Relaxed surfaces of PbNiO3 (Fd-3m)

Miller indices refer to the conventional cell with roughly a = 9.9 Å. A slab's termination, or an adsorbate's site, needn't be the most stable one. Unless it was free, the lattice is the bulk crystal's, which may come from another functional.

A (211) slab (24 Ni, 72 O and 24 Pb atoms, net moment 16.2 μB), relaxed in r2SCAN with the first 64 atoms held:
120
Lattice="6.9417 0 0 0 17.0036 0 0 0 29.2432" pbc="T T F"
O 3.828 3.834 11.63
O 6.585 3.834 11.63
O 3.828 16.586 11.63
O 6.585 16.586 11.63
O 1.735 5.251 12.014
O 1.735 9.502 12.014
Pb 1.735 2.834 12.426
Ni 5.206 2.834 12.426
Ni 1.735 11.336 12.426
Pb 5.206 11.336 12.426
O 1.735 0.417 12.838
O 1.735 13.17 12.838
O 3.828 1.834 13.222
O 6.585 1.834 13.222
O 3.828 6.085 13.222
O 6.585 6.085 13.222
Ni 0 0 13.428
Ni 3.471 0 13.428
Pb 0 8.502 13.428
Pb 3.471 8.502 13.428
O 0.357 10.919 13.634
O 3.114 10.919 13.634
O 0.357 15.169 13.634
O 3.114 15.169 13.634
O 5.206 3.834 14.018
O 5.206 16.586 14.018
Pb 1.735 5.668 14.43
Ni 5.206 5.668 14.43
Ni 1.735 14.17 14.43
Pb 5.206 14.17 14.43
O 5.206 7.502 14.842
O 5.206 11.753 14.842
O 0.357 0.417 15.226
O 3.114 0.417 15.226
O 0.357 13.17 15.226
O 3.114 13.17 15.226
Pb 0 2.834 15.432
Pb 3.471 2.834 15.432
Ni 0 11.336 15.432
Ni 3.471 11.336 15.432
O 3.828 5.251 15.638
O 6.585 5.251 15.638
O 3.828 9.502 15.638
O 6.585 9.502 15.638
O 1.735 10.919 16.022
O 1.735 15.169 16.022
Ni 1.735 0 16.433
Pb 5.206 0 16.433
Pb 1.735 8.502 16.433
Ni 5.206 8.502 16.433
O 1.735 1.834 16.845
O 1.735 6.085 16.845
O 3.828 7.502 17.229
O 6.585 7.502 17.229
O 3.828 11.753 17.229
O 6.585 11.753 17.229
Ni 0 5.668 17.435
Ni 3.471 5.668 17.435
Pb 0 14.17 17.435
Pb 3.471 14.17 17.435
O 0.357 3.834 17.641
O 3.114 3.834 17.641
O 0.357 16.586 17.641
O 3.114 16.586 17.641
O 2.938 6.148 7.128
Pb 2.874 8.348 7.2
O 1.864 3.928 8.051
Pb 5.003 5.792 8.058
O 4.853 7.953 8.23
Ni 1.853 5.682 8.572
O 1.684 7.511 8.851
Pb 0.05 3.138 9.152
O 4.025 0.536 9.329
Pb 3.638 2.93 9.326
O 0.38 5.301 9.643
O 3.3 5.302 9.649
O 0.707 9.561 9.58
Pb 5.336 8.524 10.269
Pb 1.954 16.915 10.333
O 1.772 2.168 10.37
Ni 1.714 8.449 10.469
Ni 5.173 0.259 10.673
O 5.399 1.988 10.814
O 5.236 6.128 10.799
O 0.28 7.478 11.232
O 3.175 7.532 11.162
O 3.166 11.706 11.242
O 0.313 11.736 11.262
Pb 3.279 13.966 11.283
Ni 3.532 5.696 11.428
Ni 6.923 5.67 11.45
Pb 0.161 14.108 11.351
O 5.191 13.525 12.35
O 5.364 9.424 18.013
O 5.149 5.419 18.181
Ni 5.225 11.163 18.321
Ni 1.739 2.825 18.4
Pb 1.907 11.097 18.405
O 1.758 13.423 18.668
O 5.204 0.733 18.897
O 0.456 6.058 19.137
O 0.403 1.967 19.319
O 3.082 2.036 19.319
Pb 5.311 3.206 19.303
Ni 0.024 0.185 19.38
Ni 3.418 0.287 19.388
Pb 5.687 7.456 19.42
O 3.877 10.765 19.559
O 5.689 12.747 19.738
O 6.58 15.368 19.84
O 3.855 15.675 20.087
O 1.703 16.859 20.091
O 0.844 10.749 20.201
Ni 5.063 14.434 20.318
Pb 1.784 14.722 20.593
Ni 4.285 11.838 20.946
Ni 6.935 11.988 21.135
O 3.679 13.53 21.108
O 0.863 13.368 21.861
O 5.55 11.319 22.074

A (111) slab (16 Ni, 48 O and 16 Pb atoms, net moment 11.6 μB), relaxed in r2SCAN with the first 34 atoms held:
80
Lattice="6.9417 0 0 0 12.0233 0 0 0 25.7557" pbc="T T F"
Ni 0 0 11.044
Ni 3.471 0 11.044
Ni 1.735 3.006 11.044
Pb 5.206 3.006 11.044
Ni 0 6.012 11.044
Ni 3.471 6.012 11.044
Pb 1.735 9.018 11.044
Ni 5.206 9.018 11.044
O 0.357 1.798 11.461
O 3.114 1.798 11.461
O 5.206 5.422 11.461
O 3.828 7.81 11.461
O 6.585 7.81 11.461
O 1.735 11.433 11.461
O 1.735 3.418 12.878
O 0.357 5.806 12.878
O 3.114 5.806 12.878
O 5.206 9.429 12.878
O 3.828 11.817 12.878
O 6.585 11.817 12.878
Pb 0 2.004 13.878
Pb 3.471 2.004 13.878
Ni 1.735 5.01 13.878
Pb 5.206 5.01 13.878
Pb 0 8.016 13.878
Pb 3.471 8.016 13.878
Pb 1.735 11.021 13.878
Ni 5.206 11.021 13.878
O 5.206 0.59 14.877
O 0.357 4.214 14.877
O 3.114 4.214 14.877
O 1.735 6.602 14.877
O 3.828 10.225 14.877
O 6.585 10.225 14.877
O 5.327 5.452 7.223
O 3.938 7.802 7.15
O 0.978 2.744 7.513
O 5.584 11.933 7.544
Ni 6.782 1.406 8.041
Pb 3.495 4.306 8.007
Pb 3.736 9.828 7.993
Pb 0.007 4.437 8.225
Ni 5.195 7.038 8.238
Pb 1.852 7.203 8.334
Pb 0.102 10.358 8.315
Pb 3.902 0.961 8.484
O 5.37 2.827 8.691
O 5.339 8.701 9.052
O 3.758 6.243 9.221
O 6.593 6.37 9.225
O 0.661 0.292 9.297
O 3.108 4.12 10.4
O 0.385 4.188 10.431
O 3.8 10.282 10.426
O 5.139 0.604 10.466
O 1.74 6.592 10.624
O 6.597 10.268 10.558
O 6.638 2.151 16.343
O 5.188 4.666 16.34
O 3.189 8.2 16.344
O 3.781 2.184 16.429
O 0.308 8.212 16.381
O 1.736 10.662 16.429
Ni 5.206 0.9 16.647
Ni 3.387 4.066 16.619
Ni 3.557 10.06 16.645
Ni 6.863 10.065 16.65
Ni 0.043 4.032 16.706
Ni 1.753 6.974 16.669
O 1.765 3.458 17.121
O 0.386 5.814 17.137
O 3.097 5.772 17.14
O 5.209 9.473 17.156
O 3.869 11.79 17.151
O 6.534 11.79 17.165
Pb 1.69 1.065 17.564
Pb 5.269 6.901 17.561
O 6.537 3.766 18.399
O 1.749 7.574 18.678
O 2.054 8.734 18.948

A (110) slab (12 Ni, 36 O and 12 Pb atoms, net moment 5.7 μB), relaxed in r2SCAN with the first 20 atoms held:
60
Lattice="6.9417 0 0 0 9.817 0 0 0 23.4539" pbc="T T F"
Pb 0 0 10.681
Pb 3.471 0 10.681
O 1.735 1.732 10.681
O 5.206 4.186 10.681
Ni 0 4.909 10.681
Ni 3.471 4.909 10.681
O 1.735 5.631 10.681
O 5.206 8.085 10.681
O 0.357 3.681 12.06
O 3.114 3.681 12.06
O 3.828 6.136 12.06
O 6.585 6.136 12.06
Ni 1.735 2.454 12.416
Pb 5.206 2.454 12.416
Pb 1.735 7.363 12.416
Ni 5.206 7.363 12.416
O 0.357 1.227 12.773
O 3.114 1.227 12.773
O 3.828 8.59 12.773
O 6.585 8.59 12.773
O 5.206 3.52 7.256
Pb 0 4.909 7.301
Pb 3.471 4.909 7.301
O 1.735 6.297 7.256
O 5.206 0.545 7.493
O 1.735 9.272 7.493
Ni 0 0 7.609
Ni 3.471 0 7.609
O 0.385 1.648 8.121
O 3.086 1.648 8.121
O 3.856 8.169 8.121
O 6.557 8.169 8.121
Ni 1.735 2.546 8.935
Ni 5.206 7.271 8.935
Pb 5.206 2.349 9.004
Pb 1.735 7.468 9.004
O 0.379 3.745 9.26
O 3.092 3.745 9.26
O 3.85 6.072 9.26
O 6.563 6.072 9.26
O 1.735 3.228 14.106
O 5.206 6.589 14.106
Ni 0 0 14.153
Ni 3.471 0 14.153
O 5.206 0.779 14.223
O 1.735 9.038 14.223
Pb 0 4.909 14.715
Pb 3.471 4.909 14.715
O 0.434 1.111 15.54
O 3.036 1.111 15.54
O 3.905 8.706 15.54
O 6.507 8.706 15.54
Ni 1.735 2.366 15.657
Ni 5.206 7.451 15.657
O 0.373 3.428 16.254
O 3.098 3.428 16.254
O 3.843 6.389 16.254
O 6.569 6.389 16.254
Pb 5.206 1.532 16.449
Pb 1.735 8.285 16.449

A (311) slab (16 Ni, 48 O and 16 Pb atoms, net moment 10.3 μB), relaxed in r2SCAN with the first 38 atoms held:
80
Lattice="6.9417 0 0 -3.4708 11.5115 0 0 0 28.3934" pbc="T T F"
Ni 0 0 11.65
Ni 3.471 0 11.65
O 5.206 3.878 11.564
Ni -1.735 5.756 11.65
Pb 1.735 5.756 11.65
O -1.735 7.634 11.736
O -0.357 9.741 12.172
O 3.828 9.741 12.172
O 1.735 11.203 12.304
O -0.357 5.555 12.912
O 3.828 5.555 12.912
Pb 0 3.139 13.13
Pb 3.471 3.139 13.13
Ni -1.735 8.895 13.13
Pb 1.735 8.895 13.13
O 0.357 0.724 13.348
O 3.114 0.724 13.348
O 1.735 6.587 13.956
O -0.357 8.049 14.088
O 3.828 8.049 14.088
O -1.735 10.157 14.523
Ni 1.735 0.523 14.61
Pb 5.206 0.523 14.61
Ni 0 6.279 14.61
Ni 3.471 6.279 14.61
O 1.735 2.401 14.696
O 0.357 4.509 15.132
O 3.114 4.509 15.132
O -1.735 5.971 15.263
O 0.357 0.323 15.872
O 3.114 0.323 15.872
Ni 1.735 3.663 16.09
Pb 5.206 3.663 16.09
Pb 0 9.418 16.09
Pb 3.471 9.418 16.09
O 0.357 7.003 16.308
O 3.114 7.003 16.308
O 5.206 1.355 16.916
Pb 6.344 1.85 7.017
O 2.918 11.179 7.345
O 1.375 1.624 8.105
Pb -1.969 10.979 8.329
O 1.777 9.194 8.626
O 5.165 1.34 8.8
Ni 1.839 10.991 8.846
O 4.233 3.531 9.148
Pb -0.019 8.641 9.911
Pb 1.835 2.52 10.03
O 0.368 10.847 9.952
O 3.251 10.785 9.973
Pb 3.653 8.303 10.069
Ni 5.18 2.556 10.225
O 3.981 5.982 10.328
O 1.744 0.304 10.94
O 3.753 1.729 11.138
O -0.328 1.758 11.072
O 1.734 7.92 11.221
O 0.336 2.88 17.118
O 3.118 2.888 17.086
O 1.741 4.851 17.449
Ni 0.016 1.143 17.514
Ni 1.725 6.624 17.527
Ni 3.499 1.123 17.57
Pb -1.733 6.337 17.665
O 0.324 10.926 18.106
O 3.145 11.009 18.249
O 1.702 1.061 18.309
O 1.702 8.499 18.263
O -1.338 8.475 18.396
O 0.309 6.387 18.792
O 3.12 6.463 18.869
O 3.968 1.795 19.184
Pb 2.278 3.288 19.226
Ni 1.688 10.378 19.211
Ni 0.177 8.044 19.488
Pb -1.749 10.58 19.494
Ni 2.778 7.912 19.833
O 3.037 9.601 20.288
O 0.32 9.694 20.271
O 1.385 7.485 20.74
